Relaxed structures from a DFT study of these cases:
- an O vacancy with added NH near the interface of Si4O5N2 on Si(001)
- an O vacancy near the interface of Si4O5N2 on Si(001)

They can include metastable forms and reference structures, such as a clean host or a free molecule. Learned potentials proposed many of the starting structures, and made any amorphous part.

A periodic cell (H7N23O53Si154, charge -2), relaxed in r2SCAN:
237
Lattice="11.5491 0 0 0 11.5491 0 -0.5436 -0.5228 28.8671" pbc="T T T"
O 10.913 7.303 0.164
O 3.302 11.336 0.316
O 0.393 11.364 0.288
Si 10.298 11.43 0.493
Si 2.197 3.566 0.647
Si 9.299 3.852 0.571
O 5.144 6.032 0.586
Si 4.568 7.543 0.647
Si 4.945 11.261 0.62
Si 5.199 3.291 0.823
Si 9.469 7.457 1.005
Si 2.269 7.595 1.008
Si 1.843 11.362 1.112
Si 9.56 1.797 1.809
O 5.554 8.081 1.828
Si 5.468 5.245 2.034
Si 1.789 5.532 2.014
Si 9.551 9.591 1.955
Si 5.485 1.464 2.13
Si 1.835 1.836 2.225
Si 9.373 5.525 2.227
Si 5.532 9.672 2.28
Si 1.813 9.432 2.367
Si 7.582 1.727 3.261
Si 11.352 1.865 3.409
Si 7.386 5.614 3.414
Si 11.401 5.564 3.423
Si 7.614 9.661 3.383
Si 3.644 5.567 3.498
Si 11.336 9.463 3.507
Si 3.694 1.731 3.624
Si 3.682 9.574 3.728
Si 7.494 3.657 4.731
Si 7.496 7.62 4.7
Si 7.581 -0.061 4.815
Si 11.353 7.506 4.806
Si 11.362 11.453 4.779
Si 3.694 3.693 4.908
Si 11.376 3.71 4.857
Si 3.692 7.522 4.864
Si 3.637 11.452 5.043
Si 9.405 7.538 6.133
Si 9.476 -0.102 6.189
Si 1.743 3.688 6.235
Si 5.639 3.681 6.206
Si 9.413 3.706 6.161
Si 1.732 7.541 6.183
Si 5.634 7.568 6.172
Si 5.653 11.431 6.214
Si 1.666 -0.109 6.252
Si 5.644 5.64 7.535
Si 9.418 5.636 7.54
Si 1.706 9.48 7.536
Si 5.612 9.488 7.548
Si 9.444 9.483 7.509
Si 1.721 1.786 7.611
Si 5.619 1.774 7.58
Si 9.456 1.796 7.566
Si 1.742 5.636 7.576
Si 3.68 1.761 8.915
Si 7.529 1.764 8.924
Si 3.701 5.641 8.905
Si 7.523 5.639 8.935
Si 11.354 5.634 8.93
Si 3.647 9.504 8.874
Si 7.535 9.495 8.906
Si 11.356 9.492 8.907
Si 11.363 1.785 8.961
Si 3.681 3.688 10.249
Si 7.516 3.686 10.249
Si -0.175 -0.155 10.318
Si 3.654 -0.156 10.286
Si 7.523 -0.148 10.308
Si -0.175 3.699 10.3
Si -0.173 7.592 10.276
Si 3.661 7.599 10.253
Si 7.53 7.587 10.276
Si 1.781 3.648 11.637
Si 9.416 3.635 11.598
Si 5.6 3.682 11.607
Si 9.458 7.611 11.63
Si 5.583 7.665 11.613
Si 5.569 -0.152 11.657
Si 1.764 -0.145 11.697
Si 9.445 -0.123 11.676
Si 1.752 7.56 11.66
Si 9.481 5.601 12.822
Si 5.54 5.685 12.831
Si 5.565 1.766 13.012
Si 1.748 5.576 12.963
Si 1.689 1.767 13.091
Si 9.496 1.779 13.065
Si 1.811 9.475 13.069
Si 5.611 9.536 13.117
Si 9.442 9.52 13.053
Si 7.518 5.777 14.029
Si -0.231 5.373 14.24
Si 3.706 5.658 14.293
Si -0.158 9.352 14.34
Si 7.498 1.743 14.356
Si 3.667 1.804 14.422
Si -0.2 1.514 14.506
Si 3.71 9.451 14.541
Si 7.56 9.637 14.515
Si 7.348 3.868 15.29
Si -0.109 7.303 15.469
Si 7.539 7.549 15.58
Si 3.616 3.793 15.739
Si 3.735 -0.095 15.833
Si -0.253 3.522 15.775
Si 3.72 7.443 15.855
Si 7.635 0.015 16.047
Si -0.121 10.678 16.253
Si 9.111 3.868 16.737
Si 9.512 7.101 16.75
Si 5.63 4.452 16.791
H 1.563 1.662 16.912
Si 5.777 6.81 16.929
Si 1.683 4.365 17.022
Si 1.666 6.873 16.955
Si 1.748 0.187 17.052
H -0.028 9.479 17.191
Si 5.591 -0.039 17.332
N 9.315 5.441 17.405
Si 9.656 -0.065 17.533
O 8.323 2.78 17.78
N 1.35 7.804 18.249
O 6.057 3.969 18.347
O 5.371 10.139 18.274
N 5.665 1.364 18.439
N 9.689 7.676 18.402
O 1.975 3.7 18.523
O 6.284 6.995 18.494
O 10.244 1.12 18.555
Si 6.923 2.616 18.603
O 9.23 10.32 18.595
Si 9.695 6.046 18.937
Si 1.858 -0.023 19.387
Si 9.329 8.957 19.447
O 11.118 5.5 19.483
Si 4.425 9.97 19.621
N 3.576 -0.063 19.665
Si 1.805 8.374 19.681
O 3.433 8.709 19.708
Si 4.549 1.358 19.796
Si 7.11 7.05 19.888
Si 10.874 1.346 20.049
N 1.046 1.526 19.981
Si 1.917 3.076 20.017
O 7.428 2.322 20.111
N 8.477 5.927 20.122
N 7.766 8.64 20.098
N 1.198 10.046 20.093
N 3.486 2.569 20.573
Si 0.458 5.765 20.819
O 1.351 7.157 20.818
O 10.352 9.063 20.762
O 7.567 -0.291 20.874
O 10.145 2.536 20.898
H 6.112 6.768 20.924
O 5.413 9.765 20.893
O 10.603 0.038 20.956
O 1.33 4.34 20.96
Si 7.012 9.758 21.123
Si 7.055 1.206 21.248
Si -0.106 10.223 21.173
N 5.376 1.215 21.361
Si 9.014 5.656 21.719
N 10.738 5.876 22.04
H 2.894 0.571 22.103
Si 3.877 1.656 22.067
O 8.619 4.177 22.249
Si 9.256 2.696 22.26
O 7.997 1.684 22.476
O 8.102 6.694 22.58
O 7.32 9.292 22.667
O 0.497 10.38 22.7
Si 7.236 7.82 23.328
O 5.646 7.426 23.377
O 10.186 2.46 23.56
O 3.944 2.077 23.655
H 1.379 4.899 23.675
Si 10.953 6.171 23.713
O 10.781 7.758 24.076
Si 0.997 10.902 24.162
H 7.08 4.394 24.335
N 0.853 5.475 24.32
O 3.225 8.096 24.345
O 2.509 -0.056 24.374
O 9.663 5.54 24.496
O 0.06 0.57 24.666
Si 4.707 7.521 24.687
Si 3.576 1.057 24.904
Si 10.482 1.685 24.936
N 7.832 7.749 24.939
N 0.876 9.495 25.138
N 7.114 4.955 25.176
Si 8.388 6.093 25.326
Si 10.902 8.766 25.34
O 4.909 0.285 25.418
O 4.601 6.036 25.378
O 9.785 9.928 25.437
Si 2.193 8.513 25.548
O 9.196 0.938 25.59
N 5.376 8.63 25.823
O 10.975 2.801 25.988
Si 1.349 5.564 25.965
Si 7.057 8.839 26.038
N 7.268 10.563 26.025
O 3.03 1.961 26.137
Si 5.736 5.154 26.167
O 1.821 7.088 26.235
Si 8.895 11.033 26.234
O 2.48 4.486 26.399
Si 5.926 -0.07 26.647
O 10.876 7.928 26.723
O 2.958 9.396 26.656
N 5.098 3.682 26.793
Si 3.402 3.297 27.011
N 0.004 5.271 27.008
N 8.865 6.163 26.956
Si 4.451 9.114 27.171
O 6.487 1.307 27.298
Si -0.397 3.632 27.349
O 6.291 6.042 27.421
Si 10.456 6.524 27.426
O 7.445 8.394 27.561
O 9.22 11.035 27.829
Si 6.081 2.763 27.924
N 5.098 10.551 27.878
Si 7.622 6.807 27.954
O 0.73 2.844 28.187
O 4.37 7.898 28.216
O 9.904 3.619 28.344
O 7.442 3.451 28.463
H 1.208 7.317 28.52
N 3.193 2.995 28.727

A periodic cell (H7N23O53Si154, charge -2), relaxed in r2SCAN:
237
Lattice="11.5491 0 0 0 11.5491 0 -0.5436 -0.5228 28.8671" pbc="T T T"
O 10.907 7.284 0.165
O 0.39 11.332 0.291
O 3.3 11.306 0.317
Si 10.294 11.404 0.494
Si 2.194 3.54 0.637
Si 9.295 3.832 0.574
O 5.143 6.007 0.583
Si 4.566 7.518 0.644
Si 4.943 11.237 0.622
Si 5.198 3.269 0.819
Si 9.461 7.434 1.005
Si 2.267 7.568 1.008
Si 1.84 11.332 1.113
Si 9.556 1.773 1.808
O 5.553 8.055 1.823
Si 5.465 5.221 2.032
Si 1.785 5.504 2.011
Si 9.545 9.566 1.958
Si 5.482 1.442 2.126
Si 1.832 1.811 2.218
Si 9.366 5.503 2.23
Si 5.529 9.645 2.281
Si 1.813 9.402 2.369
Si 7.578 1.7 3.259
Si 11.351 1.838 3.404
Si 11.397 5.538 3.421
Si 7.379 5.588 3.418
Si 7.609 9.632 3.387
Si 3.64 5.539 3.498
Si 11.335 9.433 3.506
Si 3.69 1.705 3.62
Si 3.683 9.543 3.731
Si 7.488 3.629 4.73
Si 7.491 7.59 4.707
Si 7.577 -0.087 4.815
Si 11.35 7.477 4.808
Si 11.362 11.424 4.774
Si 3.692 3.665 4.908
Si 11.374 3.682 4.852
Si 3.691 7.491 4.87
Si 3.635 11.426 5.041
Si 9.403 7.507 6.135
Si 5.636 3.65 6.212
Si 1.74 3.66 6.233
Si 9.41 3.676 6.153
Si 1.729 7.511 6.186
Si 5.632 7.533 6.184
Si 1.664 11.412 6.248
Si 5.649 11.404 6.216
Si 9.477 11.416 6.182
Si 9.416 5.6 7.536
Si 1.704 9.453 7.534
Si 9.442 9.456 7.507
Si 5.617 1.743 7.589
Si 1.719 1.758 7.608
Si 9.455 1.766 7.552
Si 1.74 5.604 7.578
Si 5.642 5.602 7.553
Si 5.61 9.46 7.55
Si 3.673 1.733 8.922
Si 7.54 1.731 8.92
Si 11.356 1.758 8.949
Si 3.692 5.609 8.919
Si 7.532 5.599 8.945
Si 11.348 5.603 8.925
Si 3.643 9.473 8.873
Si 7.533 9.463 8.906
Si 11.353 9.462 8.906
Si -0.181 -0.176 10.308
Si 7.521 -0.178 10.307
Si 7.52 3.641 10.259
Si -0.172 3.666 10.295
Si 3.679 3.653 10.268
Si -0.174 7.559 10.272
Si 3.655 7.573 10.259
Si 7.527 7.552 10.275
Si 3.654 11.361 10.285
Si 9.431 3.612 11.604
Si 5.606 3.663 11.619
Si 5.584 7.621 11.607
Si 9.459 7.579 11.626
Si 1.754 -0.188 11.686
Si 5.569 -0.175 11.655
Si 9.447 -0.179 11.679
Si 1.767 3.648 11.653
Si 1.742 7.525 11.661
Si 9.475 5.578 12.829
Si 5.496 5.655 12.846
Si 5.551 1.742 13.019
Si 1.796 5.566 12.995
Si 1.754 1.735 13.07
Si 9.439 1.734 13.055
Si 1.801 9.441 13.063
Si 5.612 9.503 13.085
Si 9.448 9.471 13.075
Si 7.497 5.754 14.008
Si -0.217 5.411 14.227
Si -0.187 1.677 14.442
Si 7.471 1.718 14.383
Si 3.711 5.775 14.365
Si -0.153 9.376 14.399
Si 3.678 1.812 14.471
Si 3.718 9.448 14.487
Si 7.546 9.594 14.509
Si 7.309 3.86 15.286
Si -0.134 7.318 15.521
Si 7.496 7.507 15.575
Si 3.586 3.841 15.715
Si -0.17 -0.274 15.811
Si 3.74 -0.129 15.818
Si -0.259 3.59 15.823
Si 7.614 -0.031 16.055
Si 3.68 7.756 16.175
Si 9.068 3.846 16.731
Si 5.589 4.465 16.788
Si 9.463 7.066 16.753
Si 1.755 0.14 17.041
H 1.706 1.64 17.028
Si 5.736 6.811 16.95
Si 1.613 6.91 17.018
Si 1.69 4.406 17.057
H 3.569 8.918 17.169
Si 5.579 -0.062 17.34
N 9.294 5.406 17.41
Si 9.686 -0.048 17.466
O 8.295 2.748 17.767
O 6.038 3.966 18.335
N 1.191 7.894 18.265
O 5.432 10.143 18.32
N 5.644 1.358 18.427
N 9.682 7.627 18.398
O 10.242 1.113 18.527
O 1.972 3.695 18.535
O 6.337 6.959 18.491
O 9.453 10.243 18.467
Si 6.892 2.61 18.593
Si 9.696 6.007 18.939
Si 1.837 -0.06 19.387
Si 9.378 8.936 19.414
O 11.117 5.457 19.485
N 3.56 -0.092 19.627
Si 4.419 9.935 19.611
Si 1.775 8.371 19.693
O 3.411 8.679 19.727
Si 4.533 1.329 19.782
Si 7.148 7.064 19.878
Si 10.863 1.328 20.03
N 1.035 1.498 19.963
Si 1.909 3.05 20.018
N 7.797 8.669 20.043
O 7.4 2.329 20.103
N 8.487 5.918 20.135
N 1.201 10.04 20.142
N 3.475 2.535 20.571
O 7.565 -0.294 20.828
Si 0.458 5.731 20.822
O 1.364 7.111 20.805
O 10.361 9.042 20.758
O 10.575 0.02 20.931
O 10.133 2.516 20.881
H 6.152 6.835 20.929
O 5.412 9.732 20.887
O 1.321 4.302 20.973
Si 7.017 9.752 21.088
Si 7.042 1.195 21.227
Si -0.123 10.218 21.188
N 5.364 1.175 21.345
Si 9.019 5.637 21.728
N 10.743 5.856 22.044
H 2.892 0.53 22.094
Si 3.87 1.62 22.059
Si 9.25 2.67 22.251
O 8.624 4.155 22.253
O 7.986 1.663 22.458
O 8.107 6.674 22.589
O 7.338 9.274 22.63
O 0.448 10.393 22.723
Si 7.24 7.814 23.317
O 5.648 7.426 23.373
O 10.182 2.418 23.547
O 3.942 2.048 23.644
H 1.39 4.891 23.678
Si 10.957 6.154 23.716
O 10.785 7.741 24.078
Si 0.984 10.896 24.179
H 7.079 4.387 24.326
N 0.855 5.456 24.324
O 3.223 8.081 24.343
O 2.502 -0.072 24.372
O 9.666 5.525 24.497
O 0.064 0.566 24.709
Si 4.707 7.508 24.682
Si 3.573 1.038 24.9
Si 10.471 1.673 24.941
N 7.833 7.742 24.931
N 0.873 9.48 25.142
N 7.114 4.944 25.169
Si 8.387 6.082 25.319
Si 10.9 8.75 25.341
O 4.902 0.264 25.42
O 4.602 6.02 25.368
O 9.784 9.914 25.435
Si 2.192 8.499 25.547
O 9.185 0.922 25.591
N 5.374 8.612 25.823
O 10.941 2.805 25.984
Si 1.349 5.551 25.969
Si 7.055 8.823 26.037
N 7.264 10.545 26.024
O 3.028 1.95 26.127
Si 5.734 5.138 26.16
O 1.82 7.076 26.236
Si 8.891 11.016 26.235
O 2.482 4.475 26.404
Si 5.921 -0.089 26.647
O 10.872 7.915 26.726
O 2.958 9.383 26.654
N 5.098 3.666 26.788
Si 3.403 3.281 27.007
N 0.004 5.26 27.011
N 8.862 6.15 26.952
Si 4.449 9.094 27.171
O 6.482 1.288 27.296
Si -0.403 3.622 27.35
O 6.287 6.025 27.416
Si 10.452 6.51 27.426
O 7.442 8.376 27.559
O 9.218 11.014 27.829
Si 6.081 2.746 27.92
N 5.097 10.529 27.88
Si 7.618 6.789 27.951
O 0.731 2.823 28.171
O 4.364 7.876 28.213
O 9.912 3.613 28.363
O 7.446 3.429 28.454
H 1.203 7.294 28.521
N 3.193 2.971 28.722

A periodic cell (H7N23O53Si154), relaxed in r2SCAN:
237
Lattice="11.5491 0 0 0 11.5491 0 -0.5436 -0.5228 28.8671" pbc="T T T"
O 10.913 7.298 0.168
O 3.308 11.326 0.321
O 0.398 11.352 0.295
Si 10.303 11.422 0.494
Si 2.2 3.558 0.644
Si 9.3 3.849 0.575
O 5.154 6.025 0.589
Si 4.575 7.536 0.649
Si 4.95 11.254 0.623
Si 5.204 3.286 0.823
Si 9.468 7.451 1.005
Si 2.275 7.588 1.01
Si 1.849 11.352 1.115
Si 9.563 1.791 1.809
O 5.557 8.073 1.836
Si 5.473 5.238 2.035
Si 1.792 5.524 2.014
Si 9.552 9.584 1.957
Si 5.489 1.459 2.131
Si 1.839 1.828 2.225
Si 9.373 5.52 2.232
Si 5.536 9.664 2.284
Si 1.819 9.422 2.372
Si 7.586 1.721 3.261
Si 11.355 1.859 3.407
Si 7.387 5.607 3.42
Si 11.404 5.559 3.423
Si 7.617 9.653 3.387
Si 3.647 5.559 3.5
Si 11.339 9.455 3.508
Si 3.698 1.724 3.624
Si 3.688 9.565 3.734
Si 7.497 3.649 4.732
Si 7.497 7.612 4.704
Si 7.584 -0.066 4.816
Si 11.356 7.498 4.808
Si 11.364 11.447 4.778
Si 3.699 3.685 4.91
Si 11.379 3.703 4.855
Si 3.698 7.512 4.869
Si 3.641 11.447 5.045
Si 9.408 7.531 6.133
Si 9.479 -0.107 6.189
Si 1.746 3.682 6.232
Si 5.643 3.67 6.212
Si 9.415 3.699 6.16
Si 1.735 7.533 6.183
Si 5.639 7.555 6.182
Si 1.668 11.434 6.249
Si 5.657 11.424 6.216
Si 5.649 5.625 7.548
Si 9.419 5.628 7.538
Si 1.71 9.474 7.531
Si 5.616 9.481 7.548
Si 9.446 9.477 7.506
Si 1.725 1.78 7.608
Si 5.625 1.764 7.588
Si 9.456 1.791 7.567
Si 1.746 5.627 7.574
Si 3.681 1.751 8.917
Si 7.535 1.755 8.936
Si 3.699 5.632 8.912
Si 7.533 5.628 8.946
Si 11.356 5.63 8.922
Si 3.649 9.495 8.868
Si 7.538 9.488 8.905
Si 11.359 9.484 8.9
Si 11.366 1.778 8.955
Si -0.172 -0.162 10.309
Si 3.662 -0.169 10.282
Si 7.525 -0.162 10.315
Si -0.172 3.695 10.29
Si 3.686 3.675 10.256
Si 7.519 3.676 10.269
Si -0.171 7.586 10.269
Si 3.662 7.595 10.251
Si 7.532 7.581 10.276
Si 9.435 3.636 11.607
Si 1.774 3.656 11.632
Si 5.598 3.683 11.627
Si 9.464 7.605 11.623
Si 5.585 7.66 11.608
Si 1.766 -0.172 11.686
Si 5.568 -0.16 11.66
Si 9.458 -0.157 11.678
Si 1.75 7.558 11.653
Si 9.475 5.606 12.825
Si 5.537 5.695 12.845
Si 5.565 1.757 13.018
Si 1.76 5.584 12.959
Si 1.749 1.754 13.059
Si 9.447 1.757 13.053
Si 1.808 9.461 13.078
Si 5.618 9.525 13.111
Si 9.452 9.493 13.071
Si 7.518 5.774 14.037
Si -0.222 5.412 14.226
Si 3.699 5.672 14.31
Si -0.181 1.7 14.443
Si 7.485 1.729 14.379
Si 3.676 1.808 14.44
Si -0.15 9.411 14.395
Si 3.716 9.463 14.53
Si 7.561 9.628 14.513
Si 7.338 3.863 15.288
Si -0.118 7.335 15.488
Si 7.533 7.55 15.586
Si 3.618 3.804 15.748
Si -0.175 -0.248 15.813
Si 3.732 -0.101 15.827
Si -0.254 3.607 15.835
Si 3.742 7.476 15.872
Si 7.627 -0.008 16.055
Si 9.079 3.862 16.75
Si 5.629 4.445 16.801
Si 9.495 7.08 16.76
Si 5.786 6.798 16.947
Si 1.693 6.889 16.909
Si 1.746 0.161 17.049
H 1.726 1.661 17.054
Si 1.713 4.38 17.062
Si 5.587 -0.035 17.311
N 9.3 5.434 17.418
Si 9.687 -0.031 17.475
O 8.315 2.764 17.782
H 0.205 8.018 18.195
N 1.226 7.969 18.188
O 5.377 10.115 18.209
O 6.053 3.958 18.35
N 5.661 1.349 18.432
N 9.798 7.649 18.41
O 10.256 1.125 18.529
O 6.294 6.973 18.506
O 9.472 10.243 18.463
Si 6.912 2.603 18.609
O 1.986 3.717 18.551
Si 9.715 6.012 18.951
Si 1.851 -0.043 19.392
Si 9.38 8.95 19.427
O 11.152 5.47 19.468
O 3.419 8.665 19.537
Si 4.432 9.941 19.544
N 3.572 -0.097 19.614
Si 1.81 8.408 19.715
Si 4.551 1.326 19.796
Si 7.139 7.057 19.888
Si 10.874 1.337 20.036
N 1.052 1.502 19.965
Si 1.932 3.051 20.034
N 7.798 8.663 20.015
O 7.416 2.319 20.112
N 8.498 5.933 20.125
N 1.216 10.026 20.139
N 3.494 2.531 20.573
O 1.381 7.118 20.718
O 7.56 -0.304 20.807
Si 0.465 5.72 20.831
O 10.378 9.043 20.758
O 5.409 9.698 20.811
O 10.593 0.013 20.913
O 10.152 2.522 20.886
H 6.146 6.824 20.936
O 1.339 4.308 20.979
Si 7.012 9.743 21.071
Si 7.058 1.186 21.238
Si -0.111 10.22 21.211
N 5.378 1.163 21.35
Si 9.024 5.653 21.735
N 10.757 5.879 22.035
H 2.908 0.528 22.089
Si 3.888 1.618 22.077
O 8.632 4.163 22.228
Si 9.264 2.679 22.26
O 8.012 1.653 22.456
O 8.102 6.701 22.558
O 7.318 9.273 22.604
O 0.484 10.402 22.717
Si 7.232 7.82 23.322
O 5.644 7.433 23.369
O 3.955 2.055 23.648
O 10.194 2.448 23.553
H 1.26 4.733 23.744
Si 10.967 6.171 23.725
O 10.809 7.756 24.079
Si 1 10.912 24.193
H 7.08 4.388 24.335
N 0.866 5.469 24.316
O 3.229 8.101 24.339
O 2.516 -0.056 24.371
O 9.651 5.543 24.46
O 0.07 0.584 24.683
Si 4.709 7.52 24.689
Si 3.585 1.049 24.916
Si 10.481 1.69 24.95
N 7.84 7.756 24.923
N 0.881 9.499 25.144
N 7.113 4.96 25.167
Si 8.389 6.093 25.321
O 4.916 0.277 25.422
O 4.602 6.033 25.371
Si 10.909 8.768 25.35
O 9.792 9.93 25.428
Si 2.201 8.515 25.549
O 9.197 0.937 25.59
N 5.382 8.625 25.823
O 10.964 2.821 25.985
Si 1.355 5.561 25.97
Si 7.063 8.838 26.037
N 7.274 10.56 26.022
O 3.033 1.962 26.132
Si 5.736 5.152 26.164
O 1.814 7.09 26.22
Si 8.9 11.03 26.236
O 2.484 4.482 26.398
Si 5.934 -0.074 26.654
O 10.878 7.93 26.729
O 2.966 9.392 26.658
N 5.103 3.679 26.791
N 8.873 6.162 26.946
Si 3.408 3.296 27.014
N 0.012 5.273 27.015
Si 4.46 9.108 27.175
O 6.494 1.304 27.3
Si -0.394 3.636 27.358
O 6.296 6.042 27.414
Si 10.461 6.523 27.43
O 7.458 8.389 27.555
O 9.23 11.029 27.829
Si 6.087 2.76 27.924
Si 7.628 6.802 27.949
N 5.106 10.544 27.883
O 0.734 2.836 28.183
O 4.378 7.892 28.219
O 9.912 3.625 28.358
O 7.447 3.45 28.463
H 1.211 7.313 28.523
N 3.198 2.99 28.728

A periodic cell (H7N23O53Si154), relaxed in r2SCAN:
237
Lattice="11.5491 0 0 0 11.5491 0 -0.5436 -0.5228 28.8671" pbc="T T T"
O 10.906 7.293 0.176
O 0.393 11.347 0.299
O 3.304 11.322 0.327
Si 10.298 11.417 0.496
Si 2.195 3.552 0.647
Si 9.292 3.845 0.581
O 5.148 6.019 0.593
Si 4.946 11.249 0.626
Si 4.57 7.53 0.653
Si 5.2 3.281 0.826
Si 9.459 7.446 1.01
Si 2.27 7.582 1.01
Si 1.843 11.347 1.117
Si 9.559 1.785 1.811
O 5.551 8.065 1.842
Si 5.469 5.232 2.038
Si 1.788 5.52 2.014
Si 9.548 9.578 1.959
Si 5.487 1.453 2.133
Si 1.835 1.823 2.227
Si 9.367 5.516 2.237
Si 5.532 9.658 2.285
Si 1.816 9.416 2.373
Si 7.583 1.716 3.261
Si 11.353 1.854 3.407
Si 7.382 5.603 3.423
Si 11.401 5.555 3.422
Si 7.614 9.649 3.387
Si 3.643 5.555 3.5
Si 11.337 9.449 3.507
Si 3.696 1.72 3.624
Si 3.686 9.559 3.734
Si 7.496 3.644 4.731
Si 7.496 7.608 4.705
Si 7.583 -0.071 4.815
Si 11.355 7.493 4.806
Si 11.365 11.441 4.774
Si 3.699 3.681 4.908
Si 11.381 3.699 4.852
Si 3.697 7.507 4.868
Si 3.641 11.442 5.043
Si 9.409 7.527 6.131
Si 9.481 -0.113 6.183
Si 1.747 3.678 6.229
Si 5.643 3.666 6.209
Si 9.418 3.697 6.154
Si 1.735 7.528 6.181
Si 5.638 7.551 6.181
Si 1.668 11.428 6.245
Si 5.657 11.419 6.212
Si 5.652 5.62 7.546
Si 9.424 5.624 7.534
Si 1.712 9.469 7.528
Si 5.619 9.477 7.545
Si 9.45 9.474 7.502
Si 1.728 1.774 7.601
Si 5.627 1.759 7.582
Si 9.465 1.788 7.554
Si 1.748 5.622 7.571
Si 3.681 1.747 8.909
Si 7.546 1.752 8.916
Si 11.372 1.774 8.947
Si 3.702 5.627 8.909
Si 7.539 5.622 8.941
Si 11.359 5.625 8.92
Si 3.652 9.492 8.864
Si 7.543 9.485 8.899
Si 11.362 9.482 8.898
Si 3.668 7.592 10.245
Si -0.165 -0.163 10.304
Si 3.666 -0.171 10.275
Si 7.54 -0.157 10.299
Si -0.168 3.687 10.285
Si 3.688 3.669 10.25
Si 7.53 3.664 10.253
Si -0.169 7.583 10.265
Si 7.543 7.577 10.269
Si 5.585 -0.141 11.635
Si 9.439 3.618 11.597
Si 1.777 3.652 11.63
Si 5.609 3.666 11.605
Si 1.755 7.559 11.644
Si 9.471 7.596 11.624
Si 5.594 7.659 11.595
Si 1.772 -0.169 11.682
Si 9.465 -0.162 11.672
Si 9.484 5.585 12.811
Si 5.557 5.676 12.809
Si 1.75 5.587 12.949
Si 5.566 1.759 13.021
Si 9.447 1.745 13.053
Si 1.753 1.754 13.063
Si 1.812 9.461 13.07
Si 5.66 9.547 13.07
Si 9.469 9.489 13.068
Si 7.525 5.744 14.018
Si -0.225 5.401 14.227
Si 3.713 5.653 14.261
Si -0.18 1.68 14.44
Si 7.485 1.71 14.384
Si -0.137 9.421 14.405
Si 3.674 1.827 14.452
Si 3.758 9.541 14.467
Si 7.577 9.63 14.511
Si 7.334 3.844 15.287
Si -0.183 7.337 15.472
Si 7.57 7.53 15.544
Si 4.017 7.526 15.675
Si -0.169 -0.251 15.832
Si 3.735 -0.08 15.846
Si -0.272 3.58 15.83
Si 3.609 3.838 15.761
Si 7.626 -0.02 16.073
H 2.807 7.408 16.601
Si 9.069 3.841 16.758
Si 5.638 4.439 16.807
Si 9.472 7.062 16.778
Si 5.885 6.779 16.939
Si 1.745 0.144 17.077
H 1.727 1.645 17.06
Si 1.674 4.331 17.09
Si 1.29 6.79 17.144
Si 5.582 -0.049 17.339
N 9.299 5.406 17.424
Si 9.689 -0.041 17.491
O 8.301 2.744 17.784
O 5.35 10.104 18.229
N 1.167 7.942 18.261
N 5.654 1.341 18.449
O 6.048 3.95 18.353
N 9.69 7.625 18.41
O 10.252 1.12 18.54
O 6.318 6.992 18.501
O 9.464 10.237 18.47
Si 6.904 2.592 18.624
O 1.983 3.666 18.561
Si 9.685 6.004 18.965
Si 1.84 -0.058 19.429
Si 9.381 8.939 19.432
O 11.124 5.466 19.485
N 3.564 -0.095 19.632
O 3.393 8.675 19.604
Si 4.409 9.932 19.578
Si 1.762 8.384 19.72
Si 4.539 1.322 19.815
Si 7.144 7.069 19.903
N 1.036 1.489 19.991
N 7.798 8.67 20.044
Si 10.859 1.326 20.056
O 7.408 2.321 20.127
Si 1.915 3.034 20.061
N 8.474 5.913 20.144
N 1.209 10.033 20.174
N 3.481 2.527 20.595
O 7.556 -0.3 20.826
Si 0.447 5.723 20.846
O 1.365 7.105 20.779
O 10.373 9.032 20.764
O 5.408 9.712 20.833
O 10.565 0.005 20.93
O 10.135 2.516 20.898
H 6.126 6.837 20.928
O 1.315 4.298 20.982
Si 7.009 9.748 21.094
Si -0.126 10.215 21.223
Si 7.05 1.186 21.256
N 5.371 1.167 21.367
Si 9.007 5.64 21.752
H 2.908 0.519 22.109
Si 3.88 1.614 22.095
N 10.736 5.863 22.05
Si 9.255 2.674 22.276
O 8.614 4.153 22.253
O 8.001 1.651 22.476
O 8.087 6.695 22.571
O 7.31 9.276 22.63
O 0.45 10.405 22.739
Si 7.222 7.818 23.334
O 5.634 7.428 23.378
O 10.193 2.436 23.562
O 3.943 2.053 23.666
H 1.28 4.76 23.738
Si 10.954 6.163 23.734
O 10.794 7.748 24.088
Si 0.985 10.907 24.207
H 7.073 4.383 24.343
N 0.854 5.463 24.327
O 3.218 8.096 24.349
O 2.504 -0.064 24.382
O 9.643 5.535 24.478
O 0.065 0.581 24.716
Si 4.698 7.515 24.695
Si 3.572 1.041 24.928
N 7.83 7.749 24.935
Si 10.472 1.685 24.962
N 7.104 4.953 25.177
N 0.871 9.491 25.156
Si 8.379 6.086 25.331
O 4.905 0.27 25.43
O 4.592 6.029 25.38
Si 10.898 8.76 25.356
O 9.782 9.924 25.433
O 9.183 0.932 25.596
Si 2.191 8.509 25.558
N 5.372 8.62 25.83
O 10.943 2.82 25.997
Si 1.347 5.556 25.978
Si 7.053 8.832 26.045
N 7.265 10.553 26.029
O 3.023 1.953 26.147
Si 5.726 5.147 26.17
O 1.808 7.084 26.235
Si 8.89 11.024 26.24
O 2.475 4.477 26.407
Si 5.926 -0.08 26.658
O 10.866 7.926 26.737
O 2.957 9.387 26.667
N 5.094 3.673 26.797
Si 3.4 3.29 27.019
N 0.004 5.269 27.025
N 8.863 6.155 26.958
Si 4.451 9.103 27.18
O 6.487 1.298 27.304
Si -0.402 3.634 27.366
O 6.285 6.035 27.423
Si 10.451 6.519 27.438
O 7.446 8.384 27.565
O 9.222 11.022 27.833
Si 6.082 2.755 27.926
N 5.1 10.539 27.888
Si 7.617 6.796 27.957
O 0.729 2.831 28.186
O 4.373 7.889 28.227
O 9.911 3.626 28.376
O 7.443 3.443 28.465
H 1.205 7.31 28.525
N 3.193 2.985 28.735
